Relaxed structures from a DFT study of an adlayer of C6H6 on Al-terminated Al3Ti(110)

They can include metastable forms and reference structures, such as a clean host or a free molecule. Learned potentials proposed many of the starting structures, and made any amorphous part.

A slab (Al88C30H30Ti24), relaxed in rev-vdW-DF2 with the first 64 atoms held:
172
Lattice="13.8447 0 0 -3.1364 13.4847 0 0 0 27.5" pbc="T T F"
Al 2.4 0.843 6
Al 9.322 0.843 6
Al 0.277 2.528 6
Al 7.2 2.528 6
Al 5.077 4.214 6
Al 11.999 4.214 6
Al 2.954 5.9 6
Al 9.877 5.9 6
Al 0.832 7.585 6
Al 7.754 7.585 6
Al -1.291 9.271 6
Al 5.631 9.271 6
Al 3.509 10.956 6
Al 10.431 10.956 6
Al 1.386 12.642 6
Al 8.309 12.642 6
Al 0 0 7.355
Ti 6.922 0 7.355
Al 4.8 1.686 7.355
Ti 11.722 1.686 7.355
Ti 2.677 3.371 7.355
Al 9.599 3.371 7.355
Al 0.554 5.057 7.355
Ti 7.477 5.057 7.355
Ti -1.568 6.742 7.355
Al 5.354 6.742 7.355
Ti 3.232 8.428 7.355
Al 10.154 8.428 7.355
Al 1.109 10.114 7.355
Ti 8.031 10.114 7.355
Ti -1.014 11.799 7.355
Al 5.909 11.799 7.355
Al 2.4 0.843 8.71
Al 9.322 0.843 8.71
Al 0.277 2.528 8.71
Al 7.2 2.528 8.71
Al 5.077 4.214 8.71
Al 11.999 4.214 8.71
Al 2.954 5.9 8.71
Al 9.877 5.9 8.71
Al 0.832 7.585 8.71
Al 7.754 7.585 8.71
Al -1.291 9.271 8.71
Al 5.631 9.271 8.71
Al 3.509 10.956 8.71
Al 10.431 10.956 8.71
Al 1.386 12.642 8.71
Al 8.309 12.642 8.71
Ti 0 0 10.066
Al 6.922 0 10.066
Ti 4.8 1.686 10.066
Al 11.722 1.686 10.066
Al 2.677 3.371 10.066
Ti 9.599 3.371 10.066
Ti 0.554 5.057 10.066
Al 7.477 5.057 10.066
Al -1.568 6.742 10.066
Ti 5.354 6.742 10.066
Al 3.232 8.428 10.066
Ti 10.154 8.428 10.066
Ti 1.109 10.114 10.066
Al 8.031 10.114 10.066
Al -1.014 11.799 10.066
Ti 5.909 11.799 10.066
Al 2.406 0.836 11.392
Al 9.327 0.866 11.409
Al 0.268 2.515 11.416
Al 7.206 2.541 11.407
Al 5.082 4.223 11.406
Al 2.962 5.901 11.412
Al 9.853 5.886 11.404
Al 0.829 7.585 11.406
Al -1.293 9.275 11.399
Al 5.621 9.269 11.394
Al 3.502 10.958 11.413
Al 10.427 10.97 11.403
Al 1.386 12.639 11.415
Al 8.307 12.662 11.399
Al 12.01 4.202 11.482
Al 7.747 7.58 11.511
Ti 12.25 6.784 12.747
Ti 7.996 10.18 12.736
Ti 6.92 0.021 12.763
Ti 2.683 3.362 12.758
Ti 3.208 8.43 12.788
Ti -1.013 11.78 12.775
Ti 11.768 1.675 12.87
Al 9.656 3.373 12.938
Al 0.52 5.028 12.912
Ti 7.488 5.056 12.86
Al 10.092 8.445 12.91
Al 5.88 11.837 12.937
Al -3.118 13.437 12.886
Al 4.801 1.683 12.951
Al 5.378 6.787 13.017
Al 1.093 10.106 12.991
Al 2.452 0.791 14.029
Al 7.196 2.503 14.043
Al 9.919 5.963 14.029
Al 5.533 9.368 14.025
Al 10.395 10.941 14.048
Al 8.299 12.614 14.033
Al 9.299 0.824 14.065
Al 0.44 2.473 14.057
Al 5.038 4.204 14.054
Al 2.93 5.883 14.056
Al 0.783 7.564 14.063
Al -1.322 9.264 14.055
Al 3.479 11.007 14.066
Al 1.393 12.639 14.061
Al 12.019 4.471 14.246
Al 7.692 7.943 14.269
H 11.769 1.902 14.948
H 7.445 5.347 14.93
C 12.788 2.197 15.403
C 8.456 5.654 15.404
C 12.583 3.608 15.993
C 8.191 7.05 16.003
H 13.618 0.235 16.147
H -0.296 4.149 16.136
H 9.334 3.73 16.194
H 9.138 7.581 16.259
C 13.055 1.135 16.423
C 8.71 4.598 16.431
H 4.687 1.527 16.707
H 1.328 9.949 16.935
H -0.99 10.851 16.933
H 5.714 3.781 17.013
C 4.083 2.357 17.084
C 0.481 9.275 17.084
C -0.822 9.78 17.071
H 6.042 10.729 17.082
H 7.36 12.847 17.082
C 4.654 3.624 17.231
C 7.333 6.995 17.212
C -1.909 8.913 17.239
H 10.917 9.309 17.231
C 5.54 11.686 17.248
C 6.279 12.872 17.236
H 2.286 1.167 17.29
C 11.857 3.599 17.283
H 1.715 7.51 17.265
C 0.696 7.904 17.256
C 8.774 0.613 17.442
H 9.359 1.536 17.443
C 2.737 2.157 17.398
C -0.392 7.041 17.43
C -1.694 7.545 17.421
H 11.299 6.873 17.548
H 6.786 7.89 17.532
H 3.59 10.796 17.503
C 4.163 11.726 17.476
H 11.388 4.519 17.647
H -0.225 5.971 17.566
C 7.396 0.65 17.674
C 12.566 1.292 17.679
C 3.875 4.693 17.686
C 8.135 4.729 17.654
C 3.523 12.95 17.694
H 6.9 1.607 17.848
H 4.327 5.681 17.796
C 1.96 3.221 17.862
H 2.448 12.978 17.886
C 2.531 4.489 18.004
C 7.301 5.873 17.976
C 11.83 2.483 18.059
H 0.911 3.057 18.117
H 12.735 0.518 18.434
H 8.296 3.966 18.423
H 1.928 5.316 18.384
H 6.703 5.844 18.89
H 11.319 2.5 19.025

A slab (Al88C36H36Ti24), relaxed in rev-vdW-DF2 with the first 64 atoms held:
184
Lattice="13.8447 0 0 -3.1364 13.4847 0 0 0 27.5" pbc="T T F"
Al 2.4 0.843 6
Al 9.322 0.843 6
Al 0.277 2.528 6
Al 7.2 2.528 6
Al 5.077 4.214 6
Al 11.999 4.214 6
Al 2.954 5.9 6
Al 9.877 5.9 6
Al 0.832 7.585 6
Al 7.754 7.585 6
Al -1.291 9.271 6
Al 5.631 9.271 6
Al 3.509 10.956 6
Al 10.431 10.956 6
Al 1.386 12.642 6
Al 8.309 12.642 6
Al 0 0 7.355
Ti 6.922 0 7.355
Al 4.8 1.686 7.355
Ti 11.722 1.686 7.355
Ti 2.677 3.371 7.355
Al 9.599 3.371 7.355
Al 0.554 5.057 7.355
Ti 7.477 5.057 7.355
Ti -1.568 6.742 7.355
Al 5.354 6.742 7.355
Ti 3.232 8.428 7.355
Al 10.154 8.428 7.355
Al 1.109 10.114 7.355
Ti 8.031 10.114 7.355
Ti -1.014 11.799 7.355
Al 5.909 11.799 7.355
Al 2.4 0.843 8.71
Al 9.322 0.843 8.71
Al 0.277 2.528 8.71
Al 7.2 2.528 8.71
Al 5.077 4.214 8.71
Al 11.999 4.214 8.71
Al 2.954 5.9 8.71
Al 9.877 5.9 8.71
Al 0.832 7.585 8.71
Al 7.754 7.585 8.71
Al -1.291 9.271 8.71
Al 5.631 9.271 8.71
Al 3.509 10.956 8.71
Al 10.431 10.956 8.71
Al 1.386 12.642 8.71
Al 8.309 12.642 8.71
Ti 0 0 10.066
Al 6.922 0 10.066
Ti 4.8 1.686 10.066
Al 11.722 1.686 10.066
Al 2.677 3.371 10.066
Ti 9.599 3.371 10.066
Ti 0.554 5.057 10.066
Al 7.477 5.057 10.066
Al -1.568 6.742 10.066
Ti 5.354 6.742 10.066
Al 3.232 8.428 10.066
Ti 10.154 8.428 10.066
Ti 1.109 10.114 10.066
Al 8.031 10.114 10.066
Al -1.014 11.799 10.066
Ti 5.909 11.799 10.066
Al 2.404 0.849 11.4
Al 0.282 2.527 11.403
Al 5.055 4.209 11.394
Al 12.005 4.206 11.399
Al 9.877 5.898 11.394
Al 0.832 7.574 11.375
Al 7.757 7.595 11.408
Al 5.629 9.284 11.404
Al 3.504 10.969 11.397
Al 8.308 12.642 11.366
Al 1.385 12.657 11.412
Al 9.313 0.835 11.46
Al 7.211 2.531 11.452
Al 2.958 5.89 11.511
Al -1.304 9.265 11.473
Al 10.438 10.962 11.459
Ti 7.472 5.1 12.747
Ti 12.273 6.698 12.744
Ti 3.211 8.493 12.728
Ti -1.001 11.824 12.736
Ti 3.775 13.46 12.743
Ti 11.741 1.687 12.755
Ti 8.011 10.119 12.764
Al 4.847 1.669 12.934
Al 9.574 3.335 12.907
Ti 2.707 3.357 12.866
Al 5.312 6.762 12.903
Al 10.174 8.46 12.906
Al 5.9 11.812 12.945
Al 10.708 13.47 12.937
Al 0.597 5.066 13.021
Al 1.071 10.134 13.004
Al 2.4 0.8 14.034
Al 5.171 4.244 14.02
Al 9.864 5.903 14.037
Al 0.784 7.623 13.992
Al 8.308 12.644 13.979
Al 0.259 2.516 14.079
Al 11.98 4.196 14.058
Al 7.745 7.6 14.082
Al 5.603 9.268 14.058
Al 3.498 10.965 14.065
Al 1.379 12.637 14.078
Al 9.45 0.813 14.199
Al 7.224 2.655 14.221
Al -1.291 9.16 14.243
Al 10.324 10.998 14.222
Al 2.934 6.243 14.265
H 2.745 3.631 15.018
C 3.751 3.978 15.455
H 7.625 0.205 15.733
H 10.755 8.683 15.721
H 8.885 3.031 15.896
H -1.842 11.509 15.936
C 8.489 0.864 15.992
C 3.576 5.419 15.98
C 11.6 9.345 16.043
C 8.028 2.333 16.068
H 4.562 5.939 16.061
C 11.143 10.817 16.084
H 4.624 2.055 16.238
C 4.117 2.989 16.51
H 1.471 2.992 16.754
H 0.23 5.146 16.784
C 0.387 2.992 16.863
C -0.312 4.207 16.915
H 3.385 9.321 16.881
H 0.253 0.838 17.015
C -0.297 1.783 17.044
C 12.154 4.208 17.143
H 9.309 7.85 17.091
H 0.903 9.167 17.105
C 2.796 10.218 17.089
H 11.613 5.156 17.207
C 1.406 10.131 17.212
H 4.52 11.53 17.178
H 6.591 12.947 17.235
C 9.082 0.351 17.256
C 12.173 1.789 17.285
C 11.477 2.997 17.341
C 2.941 5.484 17.321
C 10.457 11.19 17.349
C 3.432 11.454 17.252
H 11.634 0.854 17.441
C 7.437 2.698 17.383
C 8.259 7.79 17.389
H -1.167 7.904 17.381
C -1.787 8.809 17.352
H 8.005 9.93 17.401
H 9.812 12.077 17.379
H 6.763 3.556 17.457
H 8.232 5.626 17.472
C 0.656 11.275 17.481
C 2.681 12.601 17.525
H 10.407 2.992 17.552
H 2.436 6.404 17.641
C 7.661 6.547 17.619
C 7.527 8.965 17.578
H -0.425 11.198 17.596
C 1.293 12.512 17.626
H 6.317 0.076 17.662
C 3.803 3.249 17.807
H 0.701 13.407 17.838
C 6.333 6.481 18.044
C 6.201 8.897 18.009
C 3.072 4.446 18.183
H 5.858 5.515 18.231
C 5.605 7.656 18.242
H 5.635 9.815 18.182
C 8.751 0.921 18.441
C 7.804 2.024 18.502
C 11.611 9.364 18.505
C 10.693 10.491 18.487
H 4.082 2.536 18.588
H 4.569 7.6 18.585
H 2.644 4.503 19.187
H 9.159 0.527 19.376
H 10.213 10.787 19.423
H 7.408 2.321 19.477
H -1.938 8.944 19.469

A slab (Al88C36H36Ti24), relaxed in rev-vdW-DF2 with the first 64 atoms held:
184
Lattice="13.8447 0 0 -3.1364 13.4847 0 0 0 27.5" pbc="T T F"
Al 2.4 0.843 6
Al 9.322 0.843 6
Al 0.277 2.528 6
Al 7.2 2.528 6
Al 5.077 4.214 6
Al 11.999 4.214 6
Al 2.954 5.9 6
Al 9.877 5.9 6
Al 0.832 7.585 6
Al 7.754 7.585 6
Al -1.291 9.271 6
Al 5.631 9.271 6
Al 3.509 10.956 6
Al 10.431 10.956 6
Al 1.386 12.642 6
Al 8.309 12.642 6
Al 0 0 7.355
Ti 6.922 0 7.355
Al 4.8 1.686 7.355
Ti 11.722 1.686 7.355
Ti 2.677 3.371 7.355
Al 9.599 3.371 7.355
Al 0.554 5.057 7.355
Ti 7.477 5.057 7.355
Ti -1.568 6.742 7.355
Al 5.354 6.742 7.355
Ti 3.232 8.428 7.355
Al 10.154 8.428 7.355
Al 1.109 10.114 7.355
Ti 8.031 10.114 7.355
Ti -1.014 11.799 7.355
Al 5.909 11.799 7.355
Al 2.4 0.843 8.71
Al 9.322 0.843 8.71
Al 0.277 2.528 8.71
Al 7.2 2.528 8.71
Al 5.077 4.214 8.71
Al 11.999 4.214 8.71
Al 2.954 5.9 8.71
Al 9.877 5.9 8.71
Al 0.832 7.585 8.71
Al 7.754 7.585 8.71
Al -1.291 9.271 8.71
Al 5.631 9.271 8.71
Al 3.509 10.956 8.71
Al 10.431 10.956 8.71
Al 1.386 12.642 8.71
Al 8.309 12.642 8.71
Ti 0 0 10.066
Al 6.922 0 10.066
Ti 4.8 1.686 10.066
Al 11.722 1.686 10.066
Al 2.677 3.371 10.066
Ti 9.599 3.371 10.066
Ti 0.554 5.057 10.066
Al 7.477 5.057 10.066
Al -1.568 6.742 10.066
Ti 5.354 6.742 10.066
Al 3.232 8.428 10.066
Ti 10.154 8.428 10.066
Ti 1.109 10.114 10.066
Al 8.031 10.114 10.066
Al -1.014 11.799 10.066
Ti 5.909 11.799 10.066
Al 2.402 0.849 11.398
Al 0.286 2.521 11.405
Al 7.206 2.518 11.432
Al 5.057 4.213 11.381
Al 12.01 4.197 11.4
Al 9.88 5.901 11.376
Al 0.831 7.576 11.377
Al 5.645 9.29 11.425
Al 3.501 10.979 11.387
Al 8.311 12.637 11.365
Al 1.377 12.656 11.413
Al 9.319 0.826 11.468
Al 2.966 5.896 11.516
Al 7.75 7.6 11.501
Al -1.321 9.262 11.483
Al 10.431 10.955 11.466
Ti 7.491 5.024 12.699
Ti 12.279 6.681 12.746
Ti 3.206 8.509 12.728
Ti -1.011 11.829 12.733
Ti 3.757 13.474 12.732
Ti 11.75 1.669 12.752
Al 5.352 6.781 12.848
Ti 7.982 10.121 12.838
Al 4.831 1.655 12.931
Al 9.589 3.281 12.893
Ti 2.723 3.366 12.869
Al 10.138 8.41 12.936
Al 5.879 11.856 12.899
Al -3.133 13.472 12.922
Al 0.612 5.065 13.028
Al 1.049 10.134 12.992
Al 2.396 0.808 14.031
Al 5.215 4.234 13.995
Al 9.941 5.787 14.004
Al 0.797 7.618 13.995
Al 3.448 11.021 14.042
Al 8.301 12.674 13.977
Al 0.287 2.511 14.083
Al 12.022 4.154 14.061
Al 5.449 9.318 14.084
Al 1.358 12.641 14.098
Al 7.22 2.582 14.194
Al -1.306 9.119 14.243
Al 10.302 10.977 14.196
Al 9.422 0.806 14.268
Al 2.97 6.272 14.276
Al 7.755 7.184 14.27
H 7.966 9.822 14.893
H 2.777 3.673 15.032
C 3.802 3.988 15.436
C 6.967 9.512 15.408
H -1.729 11.571 15.683
H 8.901 3.166 15.761
H 7.727 0.304 15.963
C 3.697 5.439 15.956
H 4.703 5.931 15.974
C 7.238 8.104 15.972
H 10.835 8.759 15.954
C 11.253 10.925 15.985
C 8.575 1.01 16.123
C 8.076 2.467 16.051
C -2.143 9.452 16.078
H 4.654 2.045 16.185
H 6.29 7.582 16.245
H 6.18 11.442 16.258
C 4.189 2.994 16.478
C 6.788 10.555 16.463
H 1.495 9.403 16.661
H 1.605 3.112 16.809
H 0.418 5.298 16.773
H -0.045 11.347 16.755
C 0.519 3.143 16.885
C -0.15 4.372 16.894
C 1.867 10.378 16.989
C 1.003 11.476 17.023
H 0.33 0.995 17.065
C -0.199 1.952 17.054
C 12.307 4.409 17.061
H 11.787 5.369 17.089
C 12.263 1.992 17.241
C 11.593 3.216 17.247
C 8.133 8.116 17.156
C 7.523 2.986 17.326
H 6.874 3.868 17.316
C 3.157 5.538 17.338
C 10.733 11.478 17.268
H 10.044 12.331 17.261
C 9.201 0.664 17.426
H 11.698 1.071 17.387
H 10.514 3.241 17.41
H 8.661 7.199 17.443
H -0.87 8.208 17.443
C -1.493 9.109 17.371
H 3.884 9.676 17.36
C 3.2 10.529 17.379
C 1.468 12.724 17.448
H 3.919 0.09 17.483
H 6.732 13.282 17.495
H 2.726 6.485 17.684
C 7.421 10.396 17.652
C 3.955 3.271 17.787
C 3.656 11.773 17.827
C 8.232 9.225 17.928
C 2.796 12.871 17.858
H 6.301 0.356 18.198
C 3.297 4.499 18.197
H 4.689 11.888 18.156
C 11.173 10.967 18.442
H 7.328 11.157 18.433
C 8.87 1.35 18.548
C 7.913 2.443 18.507
C -1.743 9.848 18.48
H 4.251 2.554 18.557
H 8.878 9.229 18.807
H 2.942 4.584 19.227
H 7.548 2.859 19.45
H -1.286 9.577 19.435
H 10.833 11.394 19.39
H 9.301 1.067 19.512

A slab (Al88C36H36Ti24), relaxed in rev-vdW-DF2 with the first 64 atoms held:
184
Lattice="13.8447 0 0 -3.1364 13.4847 0 0 0 27.5" pbc="T T F"
Al 2.4 0.843 6
Al 9.322 0.843 6
Al 0.277 2.528 6
Al 7.2 2.528 6
Al 5.077 4.214 6
Al 11.999 4.214 6
Al 2.954 5.9 6
Al 9.877 5.9 6
Al 0.832 7.585 6
Al 7.754 7.585 6
Al -1.291 9.271 6
Al 5.631 9.271 6
Al 3.509 10.956 6
Al 10.431 10.956 6
Al 1.386 12.642 6
Al 8.309 12.642 6
Al 0 0 7.355
Ti 6.922 0 7.355
Al 4.8 1.686 7.355
Ti 11.722 1.686 7.355
Ti 2.677 3.371 7.355
Al 9.599 3.371 7.355
Al 0.554 5.057 7.355
Ti 7.477 5.057 7.355
Ti -1.568 6.742 7.355
Al 5.354 6.742 7.355
Ti 3.232 8.428 7.355
Al 10.154 8.428 7.355
Al 1.109 10.114 7.355
Ti 8.031 10.114 7.355
Ti -1.014 11.799 7.355
Al 5.909 11.799 7.355
Al 2.4 0.843 8.71
Al 9.322 0.843 8.71
Al 0.277 2.528 8.71
Al 7.2 2.528 8.71
Al 5.077 4.214 8.71
Al 11.999 4.214 8.71
Al 2.954 5.9 8.71
Al 9.877 5.9 8.71
Al 0.832 7.585 8.71
Al 7.754 7.585 8.71
Al -1.291 9.271 8.71
Al 5.631 9.271 8.71
Al 3.509 10.956 8.71
Al 10.431 10.956 8.71
Al 1.386 12.642 8.71
Al 8.309 12.642 8.71
Ti 0 0 10.066
Al 6.922 0 10.066
Ti 4.8 1.686 10.066
Al 11.722 1.686 10.066
Al 2.677 3.371 10.066
Ti 9.599 3.371 10.066
Ti 0.554 5.057 10.066
Al 7.477 5.057 10.066
Al -1.568 6.742 10.066
Ti 5.354 6.742 10.066
Al 3.232 8.428 10.066
Ti 10.154 8.428 10.066
Ti 1.109 10.114 10.066
Al 8.031 10.114 10.066
Al -1.014 11.799 10.066
Ti 5.909 11.799 10.066
Al 2.405 0.849 11.398
Al 0.28 2.524 11.406
Al 5.056 4.21 11.382
Al 12.004 4.204 11.401
Al 9.878 5.898 11.397
Al 0.83 7.574 11.378
Al 7.756 7.593 11.405
Al 5.628 9.283 11.4
Al 3.504 10.969 11.405
Al 8.306 12.642 11.367
Al 1.386 12.655 11.416
Al 9.314 0.834 11.465
Al 7.209 2.53 11.45
Al 2.96 5.891 11.502
Al -1.303 9.268 11.471
Al 10.438 10.963 11.463
Ti 7.47 5.093 12.743
Ti 12.269 6.699 12.744
Ti 3.206 8.492 12.733
Ti -1.003 11.828 12.732
Ti 3.773 13.459 12.745
Ti 11.733 1.682 12.763
Ti 8.003 10.11 12.763
Al 4.84 1.656 12.934
Al 9.572 3.328 12.912
Ti 2.713 3.363 12.873
Al 5.311 6.763 12.896
Al 10.175 8.458 12.91
Al 5.894 11.805 12.943
Al 10.698 13.465 12.935
Al 0.592 5.064 13.016
Al 1.063 10.133 12.999
Al 2.393 0.798 14.026
Al 5.176 4.233 13.996
Al 9.862 5.897 14.041
Al 0.776 7.623 13.996
Al 8.292 12.646 13.981
Al 0.26 2.514 14.082
Al 11.98 4.196 14.062
Al 7.748 7.587 14.069
Al 5.603 9.261 14.069
Al 3.501 10.96 14.061
Al 1.384 12.627 14.099
Al 9.408 0.785 14.231
Al 7.22 2.638 14.222
Al 2.913 6.225 14.245
Al -1.302 9.15 14.241
Al 10.28 10.974 14.216
H 2.738 3.608 15.029
C 3.75 3.966 15.428
H -1.81 11.587 15.748
H 8.935 3.046 15.808
H 7.62 0.236 15.87
C 3.603 5.412 15.942
H 4.593 5.93 15.936
H 10.839 8.73 15.87
C 11.199 10.901 16.027
C 8.493 0.903 16.063
C 8.067 2.385 16.064
C -2.162 9.437 16.073
H 4.672 2.058 16.178
C 4.183 2.994 16.472
H -0.157 11.393 16.704
H 1.555 3.074 16.813
H 0.338 5.243 16.801
C 0.469 3.089 16.895
C -0.217 4.31 16.921
H 0.306 0.937 17.053
C -0.235 1.888 17.058
C 12.242 4.328 17.103
H 11.71 5.282 17.145
H 4.571 8.055 17.148
H 1.269 9.416 17.149
H 5.574 10.34 17.095
C 0.841 11.531 17.12
H 3.793 0.194 17.248
C 6.212 9.464 17.239
C 9.124 0.459 17.331
C 12.228 1.909 17.257
C 11.545 3.125 17.285
C 3.074 5.505 17.326
C 5.649 8.184 17.275
C 10.642 11.394 17.314
H 9.976 12.266 17.324
H 6.579 13.019 17.346
H 11.674 0.981 17.398
C 7.563 2.867 17.377
H 6.925 3.755 17.424
H -0.941 8.138 17.429
C -1.57 9.036 17.375
C 7.59 9.624 17.407
C 1.639 10.417 17.385
H 8.038 10.619 17.384
C 1.298 12.814 17.434
H 10.468 3.135 17.46
H 6.021 6.069 17.522
C 6.464 7.066 17.473
C 7.843 7.228 17.625
C 8.406 8.508 17.6
H 2.599 6.433 17.669
H 9.479 8.64 17.744
C 3.961 3.273 17.784
H 8.478 6.352 17.779
C 2.891 10.587 17.975
C 2.559 12.986 18.012
H 6.064 0.501 18.248
C 3.265 4.48 18.194
H 3.503 9.717 18.217
C 3.351 11.87 18.287
C 8.883 1.127 18.487
C 7.981 2.267 18.52
C -1.882 9.712 18.508
C 11.029 10.827 18.483
H 4.288 2.569 18.554
H 4.329 12.004 18.752
H 2.915 4.557 19.226
H 9.324 0.78 19.426
H 10.653 11.215 19.433
H 7.66 2.652 19.492
H -1.468 9.399 19.469

A slab (Al88C36H36Ti24), relaxed in rev-vdW-DF2 with the first 64 atoms held:
184
Lattice="13.8447 0 0 -3.1364 13.4847 0 0 0 27.5" pbc="T T F"
Al 2.4 0.843 6
Al 9.322 0.843 6
Al 0.277 2.528 6
Al 7.2 2.528 6
Al 5.077 4.214 6
Al 11.999 4.214 6
Al 2.954 5.9 6
Al 9.877 5.9 6
Al 0.832 7.585 6
Al 7.754 7.585 6
Al -1.291 9.271 6
Al 5.631 9.271 6
Al 3.509 10.956 6
Al 10.431 10.956 6
Al 1.386 12.642 6
Al 8.309 12.642 6
Al 0 0 7.355
Ti 6.922 0 7.355
Al 4.8 1.686 7.355
Ti 11.722 1.686 7.355
Ti 2.677 3.371 7.355
Al 9.599 3.371 7.355
Al 0.554 5.057 7.355
Ti 7.477 5.057 7.355
Ti -1.568 6.742 7.355
Al 5.354 6.742 7.355
Ti 3.232 8.428 7.355
Al 10.154 8.428 7.355
Al 1.109 10.114 7.355
Ti 8.031 10.114 7.355
Ti -1.014 11.799 7.355
Al 5.909 11.799 7.355
Al 2.4 0.843 8.71
Al 9.322 0.843 8.71
Al 0.277 2.528 8.71
Al 7.2 2.528 8.71
Al 5.077 4.214 8.71
Al 11.999 4.214 8.71
Al 2.954 5.9 8.71
Al 9.877 5.9 8.71
Al 0.832 7.585 8.71
Al 7.754 7.585 8.71
Al -1.291 9.271 8.71
Al 5.631 9.271 8.71
Al 3.509 10.956 8.71
Al 10.431 10.956 8.71
Al 1.386 12.642 8.71
Al 8.309 12.642 8.71
Ti 0 0 10.066
Al 6.922 0 10.066
Ti 4.8 1.686 10.066
Al 11.722 1.686 10.066
Al 2.677 3.371 10.066
Ti 9.599 3.371 10.066
Ti 0.554 5.057 10.066
Al 7.477 5.057 10.066
Al -1.568 6.742 10.066
Ti 5.354 6.742 10.066
Al 3.232 8.428 10.066
Ti 10.154 8.428 10.066
Ti 1.109 10.114 10.066
Al 8.031 10.114 10.066
Al -1.014 11.799 10.066
Ti 5.909 11.799 10.066
Al 9.324 0.835 11.387
Al 0.296 2.524 11.429
Al 5.098 4.218 11.434
Al 11.984 4.199 11.386
Al 2.971 5.9 11.389
Al 9.868 5.893 11.378
Al 0.834 7.577 11.387
Al 5.65 9.266 11.428
Al 3.493 10.941 11.386
Al 10.452 10.96 11.433
Al 1.377 12.636 11.378
Al 8.325 12.642 11.389
Al 2.406 0.851 11.476
Al 7.183 2.526 11.496
Al 7.76 7.593 11.475
Al -1.308 9.268 11.496
Ti 12.281 6.683 12.718
Ti 3.791 13.425 12.719
Ti 11.731 1.683 12.771
Ti 2.667 3.38 12.806
Ti 7.486 5.03 12.845
Ti 3.24 8.426 12.77
Ti 8.021 10.122 12.806
Ti -1.005 11.773 12.845
Al 0.051 0.057 12.915
Al 4.816 1.674 12.909
Al 0.551 5.062 12.859
Al 5.405 6.8 12.915
Al 10.17 8.416 12.909
Al 5.905 11.805 12.859
Al 9.575 3.304 13.007
Al 1.084 10.046 13.007
Al 9.379 0.764 14.021
Al 11.994 4.225 14.034
Al 9.961 5.844 13.997
Al 2.945 5.938 14.034
Al 0.888 7.506 14.021
Al 3.503 10.967 14.034
Al 1.47 12.586 13.998
Al 8.299 12.68 14.035
Al 0.184 2.586 14.092
Al 4.955 4.225 14.078
Al 5.538 9.329 14.091
Al 10.31 10.968 14.077
Al 2.488 0.651 14.221
Al 7.249 2.218 14.233
Al 7.842 7.393 14.22
Al -1.242 8.959 14.233
H 2.736 3.191 14.758
H 8.09 9.933 14.758
H 7.28 4.803 15.069
H -1.21 11.544 15.071
C 1.744 2.93 15.336
C 7.098 9.672 15.336
C 6.32 4.367 15.55
C -2.172 11.109 15.55
C 2.144 1.597 15.993
C 6.68 2.945 16.011
C 7.496 8.339 15.992
C -1.815 9.685 16.011
H 5.773 2.336 16.216
H 0.943 4.879 16.172
H 11.121 9.078 16.211
H 6.298 11.622 16.17
C 1.689 4.086 16.287
C 7.042 10.828 16.287
H 1.294 1.021 16.407
H 6.644 7.764 16.403
H 10.323 2.95 16.526
H 1.802 9.688 16.496
H 5.289 6.105 16.562
H 10.644 12.849 16.56
C 6.01 5.289 16.688
C -2.482 12.031 16.688
C 3.201 1.759 17.005
H 9.987 5.351 17.039
C 8.549 8.499 17.008
C 11.065 3.484 17.124
C 2.555 10.199 17.1
H 1.503 12.082 17.061
C 7.553 2.933 17.209
C -0.947 9.67 17.212
C 2.588 4.103 17.306
H 3.79 8.441 17.331
C 7.939 10.844 17.309
H 3.74 0.873 17.362
H 12.324 1.75 17.4
H 8.141 2.037 17.441
C 10.881 4.841 17.407
H 9.085 7.612 17.367
H -0.362 8.772 17.445
C 2.392 11.551 17.413
C 12.181 2.81 17.626
C 3.463 2.976 17.559
C 3.664 9.499 17.581
C 8.811 9.716 17.564
C 6.642 5.098 17.87
C -1.855 11.837 17.872
H 2.619 4.949 18
H 7.969 11.69 18.003
C 7.56 3.988 18.063
C -0.941 10.724 18.068
C 11.82 5.528 18.178
C 3.345 12.209 18.193
H 4.26 3.086 18.298
H 9.605 9.824 18.305
C -0.736 3.491 18.415
H 11.684 6.592 18.388
C 4.606 10.15 18.378
H 3.224 13.27 18.427
C -0.915 4.85 18.686
H 6.447 5.767 18.714
C 4.448 11.505 18.679
H -2.052 12.505 18.716
H 0.138 2.968 18.805
H 5.477 9.607 18.751
H 8.191 3.973 18.955
H -0.314 10.707 18.962
H -0.182 5.384 19.294
H 5.192 12.016 19.293
